Relaxed structures from a DFT study of Mo on Ge's site in Ge (Fd-3m)

They can include metastable forms and reference structures, such as a clean host or a free molecule. Learned potentials proposed many of the starting structures, and made any amorphous part.

A periodic cell (Ge215Mo, net moment 2 μB), relaxed in HSE06:
216
Lattice="-16.9712 0.0001 0 -0.0001 16.9732 0 0 0 -16.9735" pbc="T T T"
Ge -16.264 0.708 -16.267
Ge -10.604 0.71 -16.265
Ge -4.95 0.709 -16.266
Ge -13.435 3.536 -16.266
Ge -7.78 3.534 -16.265
Ge -2.121 3.536 -16.267
Ge -16.263 6.365 -16.266
Ge -10.606 6.365 -16.266
Ge -4.96 6.356 -16.265
Ge -13.434 9.194 -16.266
Ge -7.778 9.195 -16.267
Ge -10.607 12.023 -16.267
Ge -4.951 12.024 -16.266
Ge -13.425 14.862 -16.265
Ge -7.779 14.852 -16.266
Ge -2.122 14.853 -16.266
Ge -2.144 9.172 -16.244
Ge -16.241 12.047 -16.243
Ge -12.021 2.122 -14.851
Ge -6.364 2.122 -14.851
Ge -0.707 2.122 -14.852
Ge -3.536 4.95 -14.852
Ge -14.849 4.951 -14.852
Ge -9.193 4.951 -14.852
Ge -12.021 7.78 -14.852
Ge -6.365 7.78 -14.852
Ge -9.192 10.609 -14.852
Ge -12.02 13.438 -14.852
Ge -6.365 13.438 -14.852
Ge -14.85 16.268 -14.852
Ge -9.192 16.267 -14.851
Ge -3.536 16.267 -14.852
Ge -0.706 7.768 -14.84
Ge -14.837 10.608 -14.84
Ge -3.547 10.609 -14.84
Ge -0.708 13.45 -14.84
Ge -13.435 0.708 -13.437
Ge -7.778 0.708 -13.437
Ge -2.122 0.709 -13.437
Ge -16.263 3.536 -13.437
Ge -10.607 3.537 -13.437
Ge -4.95 3.536 -13.437
Ge -13.436 6.366 -13.438
Ge -7.779 6.365 -13.437
Ge -2.123 6.356 -13.428
Ge -16.263 9.194 -13.437
Ge -10.606 9.194 -13.437
Ge -4.96 9.193 -13.428
Ge -13.425 12.025 -13.428
Ge -7.779 12.024 -13.437
Ge -2.122 12.024 -13.437
Ge -16.262 14.862 -13.427
Ge -10.607 14.853 -13.437
Ge -4.95 14.852 -13.438
Ge -14.849 2.122 -12.023
Ge -9.193 2.122 -12.023
Ge -3.536 2.122 -12.023
Ge -0.705 4.945 -12.018
Ge -12.021 4.951 -12.023
Ge -6.364 4.951 -12.023
Ge -14.849 7.78 -12.023
Ge -9.193 7.779 -12.023
Ge -3.536 7.78 -12.022
Ge -12.015 10.607 -12.017
Ge -6.37 10.611 -12.018
Ge -0.707 10.609 -12.024
Ge -14.85 13.438 -12.022
Ge -9.192 13.438 -12.023
Ge -3.536 13.438 -12.023
Ge -12.021 16.267 -12.023
Ge -6.364 16.266 -12.023
Ge -0.709 16.272 -12.017
Ge -16.263 0.71 -10.606
Ge -10.607 0.708 -10.608
Ge -4.95 0.708 -10.609
Ge -13.435 3.537 -10.609
Ge -7.778 3.536 -10.609
Ge -2.122 3.534 -10.606
Ge -16.263 6.365 -10.608
Ge -10.607 6.365 -10.609
Ge -4.95 6.365 -10.608
Ge -13.435 9.194 -10.608
Ge -7.781 9.193 -10.606
Ge -2.121 9.195 -10.609
Ge -16.264 12.023 -10.608
Ge -10.604 12.024 -10.606
Ge -4.95 12.024 -10.608
Ge -13.435 14.853 -10.609
Ge -7.778 14.853 -10.609
Ge -2.122 14.852 -10.608
Ge -12.021 2.122 -9.194
Ge -6.364 2.122 -9.194
Ge -0.707 2.122 -9.194
Ge -14.849 4.951 -9.194
Ge -9.193 4.951 -9.194
Ge -3.536 4.951 -9.194
Ge -12.021 7.779 -9.194
Ge -6.364 7.779 -9.194
Ge -0.707 7.78 -9.194
Ge -14.849 10.609 -9.194
Ge -9.193 10.609 -9.194
Ge -3.536 10.609 -9.194
Ge -12.021 13.438 -9.194
Ge -6.364 13.438 -9.194
Ge -0.707 13.438 -9.194
Ge -14.849 16.267 -9.194
Ge -9.193 16.266 -9.194
Ge -3.536 16.267 -9.195
Ge -13.435 0.708 -7.78
Ge -7.778 0.708 -7.78
Ge -2.123 0.71 -7.782
Ge -16.263 3.534 -7.782
Ge -10.607 3.536 -7.78
Ge -4.95 3.537 -7.78
Ge -13.435 6.365 -7.78
Ge -7.778 6.365 -7.78
Ge -2.122 6.365 -7.781
Ge -16.264 9.195 -7.78
Ge -10.604 9.193 -7.782
Ge -4.95 9.194 -7.781
Ge -13.435 12.023 -7.78
Ge -7.781 12.024 -7.782
Ge -2.121 12.023 -7.78
Ge -16.264 14.852 -7.781
Ge -10.607 14.852 -7.78
Ge -4.951 14.853 -7.78
Ge -14.849 2.122 -6.365
Ge -9.193 2.122 -6.365
Ge -3.536 2.122 -6.366
Ge -0.709 4.945 -6.371
Ge -12.021 4.951 -6.365
Ge -6.364 4.951 -6.365
Ge -14.85 7.78 -6.367
Ge -9.192 7.779 -6.366
Ge -3.536 7.78 -6.366
Ge -12.015 10.611 -6.371
Ge -6.37 10.607 -6.371
Ge -0.707 10.609 -6.365
Ge -14.849 13.438 -6.366
Ge -9.193 13.438 -6.365
Ge -3.536 13.438 -6.367
Ge -12.021 16.266 -6.365
Ge -6.364 16.267 -6.365
Ge -0.705 16.272 -6.371
Ge -16.263 0.709 -4.951
Ge -10.607 0.708 -4.951
Ge -4.95 0.708 -4.951
Ge -13.435 3.536 -4.951
Ge -7.778 3.537 -4.951
Ge -2.122 3.536 -4.951
Ge -16.262 6.355 -4.961
Ge -10.607 6.365 -4.951
Ge -4.95 6.366 -4.951
Ge -13.425 9.193 -4.961
Ge -7.779 9.194 -4.951
Ge -2.122 9.194 -4.952
Ge -16.263 12.024 -4.952
Ge -10.606 12.023 -4.951
Ge -4.96 12.025 -4.961
Ge -13.436 14.852 -4.951
Ge -7.778 14.853 -4.951
Ge -2.123 14.862 -4.961
Ge -12.021 2.122 -3.537
Ge -6.364 2.122 -3.537
Ge -0.707 2.122 -3.537
Ge -14.85 4.95 -3.536
Ge -9.192 4.951 -3.537
Ge -3.536 4.95 -3.537
Ge -12.02 7.78 -3.536
Ge -6.365 7.78 -3.537
Ge -0.707 7.768 -3.549
Ge -14.837 10.609 -3.549
Ge -9.193 10.609 -3.537
Ge -3.548 10.608 -3.549
Ge -12.021 13.438 -3.537
Ge -6.366 13.437 -3.536
Ge -0.707 13.45 -3.548
Ge -14.849 16.267 -3.537
Ge -9.193 16.267 -3.537
Ge -3.536 16.268 -3.536
Ge -13.435 0.708 -2.122
Ge -7.781 0.71 -2.123
Ge -2.121 0.708 -2.121
Ge -16.264 3.536 -2.121
Ge -10.604 3.534 -2.123
Ge -4.95 3.536 -2.122
Ge -13.425 6.355 -2.124
Ge -7.779 6.365 -2.122
Ge -2.122 6.364 -2.123
Ge -16.241 9.171 -2.145
Ge -10.607 9.195 -2.121
Ge -4.951 9.194 -2.123
Ge -13.435 12.024 -2.123
Ge -7.779 12.023 -2.121
Ge -2.145 12.046 -2.145
Ge -16.263 14.853 -2.122
Ge -10.606 14.852 -2.122
Ge -4.96 14.862 -2.124
Ge -14.849 2.122 -0.707
Ge -9.192 2.122 -0.707
Ge -3.536 2.122 -0.707
Ge -12.015 4.945 -0.706
Ge -6.37 4.945 -0.71
Ge -0.707 4.952 -0.708
Ge -14.837 7.768 -0.707
Ge -9.192 7.78 -0.707
Ge -3.547 7.768 -0.708
Ge -12.022 10.609 -0.708
Ge -6.363 10.609 -0.708
Mo -0.706 10.609 -0.708
Ge -14.838 13.45 -0.708
Ge -9.193 13.438 -0.707
Ge -3.548 13.45 -0.707
Ge -12.015 16.272 -0.71
Ge -6.37 16.272 -0.705
Ge -0.707 16.266 -0.708

A periodic cell (Ge215Mo, charge -1, net moment 1 μB), relaxed in HSE06:
216
Lattice="-16.9712 0.0001 0 -0.0001 16.9732 0 0 0 -16.9735" pbc="T T T"
Ge -16.265 0.706 -16.268
Ge -10.604 0.712 -16.265
Ge -4.949 0.706 -16.265
Ge -13.436 3.537 -16.265
Ge -7.782 3.532 -16.265
Ge -2.12 3.538 -16.268
Ge -16.264 6.373 -16.267
Ge -10.606 6.364 -16.266
Ge -4.959 6.351 -16.271
Ge -13.444 9.186 -16.272
Ge -7.775 9.196 -16.268
Ge -2.13 9.214 -16.258
Ge -16.255 12.004 -16.257
Ge -10.61 12.021 -16.268
Ge -4.941 12.032 -16.272
Ge -2.121 14.844 -16.267
Ge -13.427 14.866 -16.27
Ge -7.779 14.852 -16.266
Ge -12.021 2.124 -14.851
Ge -6.364 2.12 -14.851
Ge -0.707 2.122 -14.852
Ge -3.537 4.948 -14.85
Ge -14.854 4.956 -14.856
Ge -9.192 4.951 -14.852
Ge -12.024 7.781 -14.857
Ge -6.36 7.779 -14.854
Ge -0.729 7.772 -14.851
Ge -9.193 10.608 -14.853
Ge -12.025 13.438 -14.854
Ge -6.361 13.436 -14.857
Ge -0.686 13.446 -14.851
Ge -14.848 16.269 -14.85
Ge -9.194 16.265 -14.852
Ge -3.532 16.261 -14.856
Ge -14.84 10.604 -14.842
Ge -3.545 10.614 -14.842
Ge -13.435 0.709 -13.437
Ge -7.779 0.706 -13.437
Ge -2.122 0.706 -13.438
Ge -16.263 3.537 -13.438
Ge -10.607 3.538 -13.437
Ge -4.951 3.534 -13.437
Ge -13.437 6.367 -13.439
Ge -7.777 6.367 -13.439
Ge -2.117 6.351 -13.429
Ge -16.27 9.186 -13.446
Ge -10.608 9.193 -13.439
Ge -4.956 9.198 -13.432
Ge -13.429 12.019 -13.431
Ge -7.777 12.024 -13.439
Ge -2.116 12.032 -13.446
Ge -10.609 14.85 -13.438
Ge -16.268 14.866 -13.429
Ge -4.948 14.85 -13.439
Ge -14.849 2.124 -12.023
Ge -9.193 2.122 -12.023
Ge -3.536 2.12 -12.023
Ge -0.707 4.942 -12.015
Ge -12.023 4.953 -12.024
Ge -6.364 4.952 -12.024
Ge -14.854 7.781 -12.026
Ge -9.193 7.78 -12.024
Ge -3.533 7.779 -12.027
Ge -12.016 10.608 -12.018
Ge -6.369 10.609 -12.018
Ge -0.707 10.608 -12.032
Ge -14.852 13.438 -12.027
Ge -9.193 13.437 -12.024
Ge -3.531 13.436 -12.026
Ge -12.022 16.265 -12.023
Ge -6.363 16.264 -12.024
Ge -0.707 16.275 -12.015
Ge -16.263 0.712 -10.605
Ge -10.607 0.707 -10.609
Ge -4.95 0.706 -10.608
Ge -13.435 3.538 -10.608
Ge -7.778 3.537 -10.609
Ge -2.122 3.532 -10.605
Ge -16.264 6.364 -10.608
Ge -10.607 6.366 -10.609
Ge -4.949 6.367 -10.611
Ge -13.437 9.193 -10.61
Ge -7.781 9.194 -10.606
Ge -2.12 9.196 -10.612
Ge -16.266 12.021 -10.612
Ge -10.605 12.023 -10.606
Ge -4.948 12.024 -10.61
Ge -13.437 14.85 -10.611
Ge -7.778 14.851 -10.609
Ge -2.122 14.852 -10.608
Ge -12.022 2.122 -9.194
Ge -6.364 2.122 -9.194
Ge -0.707 2.121 -9.194
Ge -14.85 4.951 -9.193
Ge -9.193 4.952 -9.194
Ge -3.536 4.951 -9.195
Ge -12.022 7.78 -9.194
Ge -6.363 7.78 -9.194
Ge -0.707 7.781 -9.194
Ge -14.851 10.608 -9.194
Ge -9.193 10.608 -9.194
Ge -3.534 10.608 -9.194
Ge -12.023 13.437 -9.194
Ge -6.363 13.437 -9.194
Ge -0.707 13.436 -9.194
Ge -14.85 16.265 -9.195
Ge -9.193 16.265 -9.194
Ge -3.536 16.265 -9.193
Ge -13.435 0.705 -7.78
Ge -7.778 0.707 -7.779
Ge -2.123 0.712 -7.783
Ge -16.263 3.531 -7.783
Ge -10.607 3.537 -7.779
Ge -4.95 3.538 -7.78
Ge -13.437 6.367 -7.778
Ge -7.778 6.366 -7.779
Ge -2.122 6.364 -7.78
Ge -16.266 9.196 -7.776
Ge -10.605 9.194 -7.782
Ge -4.948 9.193 -7.779
Ge -13.438 12.023 -7.779
Ge -7.781 12.023 -7.782
Ge -2.12 12.021 -7.776
Ge -4.949 14.85 -7.778
Ge -16.264 14.852 -7.78
Ge -10.608 14.851 -7.779
Ge -14.849 2.12 -6.365
Ge -9.193 2.122 -6.365
Ge -3.536 2.124 -6.365
Ge -0.707 4.942 -6.373
Ge -12.022 4.951 -6.365
Ge -6.363 4.953 -6.364
Ge -14.852 7.779 -6.361
Ge -9.193 7.78 -6.364
Ge -3.531 7.781 -6.362
Ge -12.017 10.609 -6.37
Ge -6.369 10.608 -6.37
Ge -0.707 10.608 -6.356
Ge -14.855 13.436 -6.362
Ge -9.193 13.437 -6.364
Ge -3.533 13.438 -6.362
Ge -12.023 16.264 -6.364
Ge -6.364 16.265 -6.365
Ge -0.707 16.274 -6.373
Ge -10.607 0.706 -4.951
Ge -4.951 0.709 -4.951
Ge -13.435 3.534 -4.951
Ge -7.779 3.538 -4.951
Ge -16.268 6.351 -4.959
Ge -13.43 9.198 -4.956
Ge -4.956 12.019 -4.957
Ge -2.118 14.866 -4.959
Ge -16.263 0.706 -4.95
Ge -2.122 3.537 -4.95
Ge -10.609 6.367 -4.95
Ge -4.948 6.367 -4.949
Ge -7.778 9.193 -4.949
Ge -2.116 9.185 -4.942
Ge -16.27 12.031 -4.942
Ge -10.608 12.024 -4.949
Ge -13.437 14.85 -4.949
Ge -7.777 14.85 -4.949
Ge -12.021 2.12 -3.537
Ge -6.364 2.124 -3.537
Ge -0.707 2.122 -3.536
Ge -14.848 4.948 -3.538
Ge -9.194 4.951 -3.536
Ge -3.532 4.956 -3.532
Ge -12.025 7.779 -3.534
Ge -6.361 7.781 -3.532
Ge -0.686 7.771 -3.537
Ge -14.84 10.613 -3.546
Ge -9.193 10.608 -3.535
Ge -3.546 10.603 -3.546
Ge -12.024 13.436 -3.531
Ge -6.361 13.438 -3.534
Ge -0.729 13.445 -3.537
Ge -14.854 16.261 -3.532
Ge -9.192 16.265 -3.536
Ge -3.537 16.269 -3.538
Ge -13.436 0.706 -2.122
Ge -7.782 0.712 -2.123
Ge -2.12 0.706 -2.121
Ge -16.265 3.538 -2.12
Ge -10.604 3.531 -2.123
Ge -4.949 3.537 -2.123
Ge -13.427 6.351 -2.118
Ge -7.779 6.364 -2.122
Ge -2.121 6.373 -2.121
Ge -16.255 9.213 -2.131
Ge -10.611 9.196 -2.12
Ge -4.941 9.185 -2.116
Ge -13.444 12.031 -2.116
Ge -7.775 12.021 -2.12
Ge -2.131 12.003 -2.131
Ge -16.265 14.844 -2.121
Ge -10.606 14.852 -2.122
Ge -4.959 14.866 -2.118
Ge -14.85 2.122 -0.707
Ge -9.193 2.122 -0.707
Ge -3.535 2.122 -0.707
Ge -12.013 4.942 -0.707
Ge -6.372 4.942 -0.707
Ge -0.707 4.956 -0.707
Ge -14.849 7.772 -0.729
Ge -9.193 7.781 -0.707
Ge -3.536 7.772 -0.686
Ge -12.03 10.609 -0.707
Ge -6.355 10.608 -0.707
Mo -0.707 10.609 -0.708
Ge -14.849 13.446 -0.685
Ge -9.193 13.436 -0.707
Ge -3.537 13.446 -0.729
Ge -12.013 16.275 -0.707
Ge -6.372 16.275 -0.707
Ge -0.707 16.261 -0.707

A periodic cell (Ge215Mo, charge -1, net moment 1 μB), relaxed in HSE06:
216
Lattice="-16.9712 0.0001 0 -0.0001 16.9732 0 0 0 -16.9735" pbc="T T T"
Ge -16.265 0.706 -16.267
Ge -10.604 0.712 -16.265
Ge -4.949 0.707 -16.265
Ge -13.436 3.537 -16.265
Ge -7.782 3.532 -16.265
Ge -2.12 3.538 -16.267
Ge -16.265 6.373 -16.266
Ge -10.606 6.365 -16.266
Ge -4.958 6.351 -16.27
Ge -13.444 9.186 -16.272
Ge -7.775 9.196 -16.268
Ge -2.131 9.213 -16.257
Ge -16.255 12.004 -16.258
Ge -10.611 12.021 -16.268
Ge -4.941 12.031 -16.272
Ge -2.121 14.844 -16.266
Ge -13.427 14.866 -16.27
Ge -7.779 14.852 -16.266
Ge -12.021 2.124 -14.851
Ge -6.364 2.12 -14.851
Ge -0.707 2.122 -14.852
Ge -3.537 4.948 -14.85
Ge -14.854 4.956 -14.856
Ge -9.191 4.952 -14.852
Ge -12.024 7.781 -14.856
Ge -6.36 7.779 -14.854
Ge -0.729 7.771 -14.851
Ge -9.193 10.609 -14.853
Ge -12.025 13.438 -14.854
Ge -6.361 13.436 -14.856
Ge -0.685 13.445 -14.851
Ge -14.848 16.269 -14.85
Ge -9.194 16.265 -14.852
Ge -3.532 16.261 -14.856
Ge -14.841 10.603 -14.842
Ge -3.545 10.614 -14.842
Ge -13.435 0.709 -13.437
Ge -7.779 0.706 -13.437
Ge -2.122 0.706 -13.438
Ge -16.263 3.537 -13.438
Ge -10.607 3.538 -13.437
Ge -4.951 3.535 -13.437
Ge -13.437 6.367 -13.439
Ge -7.776 6.367 -13.439
Ge -2.117 6.35 -13.428
Ge -16.27 9.185 -13.446
Ge -10.608 9.193 -13.439
Ge -4.956 9.198 -13.431
Ge -13.43 12.019 -13.431
Ge -7.777 12.024 -13.439
Ge -2.115 12.032 -13.446
Ge -10.609 14.85 -13.439
Ge -16.268 14.866 -13.428
Ge -4.948 14.85 -13.439
Ge -14.849 2.124 -12.023
Ge -9.193 2.122 -12.023
Ge -3.536 2.12 -12.023
Ge -0.707 4.942 -12.015
Ge -12.023 4.953 -12.024
Ge -6.364 4.952 -12.023
Ge -14.855 7.781 -12.026
Ge -9.193 7.78 -12.024
Ge -3.533 7.779 -12.026
Ge -12.017 10.608 -12.018
Ge -6.369 10.609 -12.018
Ge -0.707 10.608 -12.032
Ge -14.852 13.438 -12.026
Ge -9.193 13.437 -12.024
Ge -3.531 13.436 -12.026
Ge -12.022 16.265 -12.023
Ge -6.363 16.264 -12.024
Ge -0.707 16.275 -12.015
Ge -16.263 0.712 -10.605
Ge -10.607 0.707 -10.609
Ge -4.95 0.706 -10.608
Ge -13.435 3.538 -10.608
Ge -7.778 3.537 -10.609
Ge -2.122 3.532 -10.605
Ge -16.264 6.365 -10.608
Ge -10.607 6.366 -10.609
Ge -4.949 6.367 -10.61
Ge -13.438 9.193 -10.609
Ge -7.781 9.194 -10.606
Ge -2.12 9.196 -10.612
Ge -16.266 12.021 -10.612
Ge -10.605 12.023 -10.606
Ge -4.948 12.024 -10.609
Ge -13.437 14.85 -10.61
Ge -7.778 14.851 -10.609
Ge -2.122 14.852 -10.608
Ge -12.022 2.122 -9.194
Ge -6.364 2.122 -9.194
Ge -0.707 2.122 -9.194
Ge -14.85 4.952 -9.193
Ge -9.193 4.952 -9.194
Ge -3.536 4.952 -9.195
Ge -12.022 7.78 -9.194
Ge -6.363 7.78 -9.193
Ge -0.707 7.781 -9.194
Ge -14.851 10.609 -9.194
Ge -9.193 10.609 -9.194
Ge -3.534 10.609 -9.194
Ge -12.022 13.437 -9.194
Ge -6.363 13.437 -9.194
Ge -0.707 13.436 -9.194
Ge -14.85 16.266 -9.195
Ge -9.193 16.265 -9.194
Ge -3.536 16.266 -9.193
Ge -13.435 0.706 -7.78
Ge -7.778 0.707 -7.779
Ge -2.122 0.712 -7.783
Ge -16.263 3.532 -7.783
Ge -10.607 3.537 -7.779
Ge -4.95 3.538 -7.78
Ge -13.437 6.367 -7.778
Ge -7.778 6.366 -7.779
Ge -2.121 6.365 -7.78
Ge -16.266 9.196 -7.776
Ge -10.605 9.194 -7.782
Ge -4.948 9.193 -7.778
Ge -13.438 12.024 -7.778
Ge -7.781 12.023 -7.782
Ge -2.12 12.021 -7.776
Ge -4.949 14.85 -7.778
Ge -16.264 14.853 -7.78
Ge -10.608 14.851 -7.779
Ge -14.849 2.12 -6.365
Ge -9.193 2.122 -6.365
Ge -3.536 2.124 -6.365
Ge -0.707 4.942 -6.373
Ge -12.022 4.952 -6.364
Ge -6.363 4.953 -6.364
Ge -14.852 7.779 -6.361
Ge -9.193 7.78 -6.364
Ge -3.531 7.781 -6.362
Ge -12.017 10.609 -6.37
Ge -6.369 10.608 -6.37
Ge -0.707 10.608 -6.356
Ge -14.855 13.436 -6.362
Ge -9.193 13.437 -6.364
Ge -3.533 13.438 -6.361
Ge -12.023 16.264 -6.364
Ge -6.364 16.266 -6.365
Ge -0.707 16.275 -6.373
Ge -10.607 0.706 -4.951
Ge -4.951 0.709 -4.951
Ge -13.435 3.535 -4.951
Ge -7.779 3.538 -4.951
Ge -16.268 6.351 -4.959
Ge -13.43 9.198 -4.957
Ge -4.956 12.019 -4.957
Ge -2.117 14.866 -4.959
Ge -16.263 0.707 -4.95
Ge -2.122 3.537 -4.95
Ge -10.609 6.367 -4.949
Ge -4.948 6.367 -4.949
Ge -7.777 9.193 -4.948
Ge -2.115 9.185 -4.942
Ge -16.27 12.032 -4.942
Ge -10.608 12.024 -4.949
Ge -7.776 14.85 -4.949
Ge -13.437 14.85 -4.949
Ge -12.021 2.12 -3.536
Ge -6.364 2.124 -3.536
Ge -0.707 2.122 -3.536
Ge -14.848 4.948 -3.538
Ge -9.194 4.952 -3.536
Ge -3.532 4.956 -3.532
Ge -12.025 7.779 -3.533
Ge -6.361 7.781 -3.531
Ge -0.685 7.772 -3.537
Ge -14.84 10.614 -3.546
Ge -9.193 10.609 -3.535
Ge -3.545 10.604 -3.546
Ge -12.024 13.436 -3.531
Ge -6.36 13.438 -3.534
Ge -0.729 13.445 -3.537
Ge -14.854 16.261 -3.532
Ge -9.192 16.266 -3.536
Ge -3.537 16.269 -3.538
Ge -13.436 0.706 -2.122
Ge -7.782 0.712 -2.123
Ge -2.12 0.706 -2.12
Ge -16.265 3.538 -2.12
Ge -10.604 3.532 -2.123
Ge -4.949 3.538 -2.122
Ge -13.427 6.351 -2.117
Ge -7.779 6.365 -2.122
Ge -2.12 6.373 -2.121
Ge -16.255 9.214 -2.13
Ge -10.61 9.196 -2.12
Ge -4.941 9.186 -2.116
Ge -13.444 12.031 -2.116
Ge -7.775 12.021 -2.12
Ge -2.131 12.004 -2.13
Ge -16.265 14.844 -2.121
Ge -10.606 14.852 -2.122
Ge -4.959 14.866 -2.117
Ge -14.85 2.122 -0.707
Ge -9.193 2.122 -0.707
Ge -3.535 2.122 -0.707
Ge -12.013 4.942 -0.707
Ge -6.372 4.942 -0.707
Ge -0.707 4.956 -0.707
Ge -14.849 7.771 -0.728
Ge -9.193 7.781 -0.707
Ge -3.536 7.771 -0.686
Ge -12.03 10.608 -0.707
Ge -6.355 10.609 -0.707
Mo -0.707 10.608 -0.707
Ge -14.849 13.446 -0.686
Ge -9.193 13.436 -0.707
Ge -3.536 13.446 -0.728
Ge -12.014 16.275 -0.707
Ge -6.372 16.275 -0.707
Ge -0.707 16.261 -0.707
